Relaxed surfaces of GeSe (R3m)

Miller indices refer to the conventional cell with roughly a = 3.9 Å, c = 10.3 Å. A slab's termination, or an adsorbate's site, needn't be the most stable one. Unless it was free, the lattice is the bulk crystal's, which may come from another functional.

A (01-12) slab (5 Ge and 5 Se atoms), relaxed in r2SCAN+D4 with the first 2 atoms held:
10
Lattice="3.9079 0 0 0 4.1745 0 0 0 25.5172" pbc="T T F"
Se 0 0.429 12.645
Ge 1.954 2.87 12.872
Se 0 0.334 7.109
Ge 1.954 2.827 7.209
Ge 0 0.703 9.693
Se 1.954 2.461 9.777
Ge 0 0.794 15.619
Se 1.954 2.571 15.648
Se 0 0.459 18.261
Ge 1.954 2.976 18.251

A (11-20) slab (16 Ge and 16 Se atoms), relaxed in r2SCAN+D4 with the first 12 atoms held:
32
Lattice="5.7182 0 0 -0.7538 8.3149 0 0 0 29.5315" pbc="T T F"
Ge 2.677 2.071 12.812
Se 5.278 2.403 12.812
Ge 2.3 6.228 12.812
Se 4.901 6.56 12.812
Se 2.607 0.324 14.766
Ge -0.371 4.149 14.766
Se 2.23 4.481 14.766
Ge -0.748 8.307 14.766
Ge 2.677 2.071 16.72
Se 5.278 2.403 16.72
Ge 2.3 6.228 16.72
Se 4.901 6.56 16.72
Se 2.566 0.401 7.064
Ge 0.047 0.406 7.203
Se 5.364 2.387 8.804
Ge 2.182 6.817 8.841
Ge 2.836 2.143 8.887
Se 4.721 6.795 8.856
Se 2.629 0.274 10.794
Ge 5.679 0.081 10.872
Ge -0.265 4.154 10.874
Se 2.196 4.515 10.924
Se 2.573 0.357 18.608
Ge 5.302 4.238 18.659
Se 2.252 4.431 18.738
Ge -0.642 8.311 18.658
Ge 2.459 6.301 20.644
Se 5.098 2.637 20.675
Ge 2.558 2.659 20.691
Se 4.987 6.544 20.728
Ge -0.33 4.563 22.329
Se 2.189 4.558 22.467

A (01-15) slab (9 Ge and 9 Se atoms), relaxed in r2SCAN+D4 with the first 6 atoms held:
18
Lattice="3.9079 0 0 1.9539 6.6447 0 0 0 28.7485" pbc="T T F"
Ge 1.954 4.676 12.317
Se 3.908 6.34 12.854
Ge 3.908 1.803 14.106
Se 1.954 3.467 14.643
Ge 3.908 5.575 15.895
Se 3.908 0.594 16.432
Ge 1.954 6.58 7.023
Se 1.954 1.527 7.52
Ge 3.908 3.771 8.644
Se 1.954 5.381 9.316
Ge 1.954 0.925 10.275
Se 3.908 2.58 10.866
Ge 1.954 2.679 17.805
Se 3.908 4.327 18.424
Ge 1.954 6.563 19.437
Se 1.954 1.502 20.05
Ge 3.908 3.838 21.061
Se 1.954 5.382 21.674

A (02-21) slab (18 Ge and 18 Se atoms), relaxed in r2SCAN+D4 with the first 16 atoms held:
36
Lattice="3.9079 0 0 0 14.2291 0 0 0 28.9368" pbc="T T F"
Ge 0 2.762 11.962
Ge 1.954 9.877 11.962
Se 1.954 0.434 12.731
Se 0 7.549 12.731
Ge 1.954 6.051 13.633
Ge 0 13.166 13.633
Se 0 3.723 14.402
Se 1.954 10.838 14.402
Ge 1.954 2.226 15.304
Ge 0 9.34 15.304
Se 1.954 7.012 16.072
Se 0 14.127 16.072
Ge 0 5.515 16.975
Ge 1.954 12.629 16.975
Se 1.954 3.187 17.743
Se 0 10.301 17.743
Ge 0 13.784 7.162
Se 1.954 12.128 7.606
Se 0 5.151 7.859
Ge 1.954 3.642 8.544
Ge 0 10.279 8.76
Se 1.954 8.361 9.09
Se 0 0.834 9.359
Ge 0 6.769 9.923
Ge 1.954 13.61 10.262
Se 1.954 4.302 11.114
Se 0 11.354 11.05
Ge 1.954 8.46 18.644
Ge 0 1.61 18.666
Se 0 6.469 19.403
Se 1.954 13.398 19.425
Ge 0 11.741 19.922
Ge 1.954 4.13 20.308
Se 0 2.562 21.006
Se 1.954 9.316 21.157
Ge 0 7.72 21.652
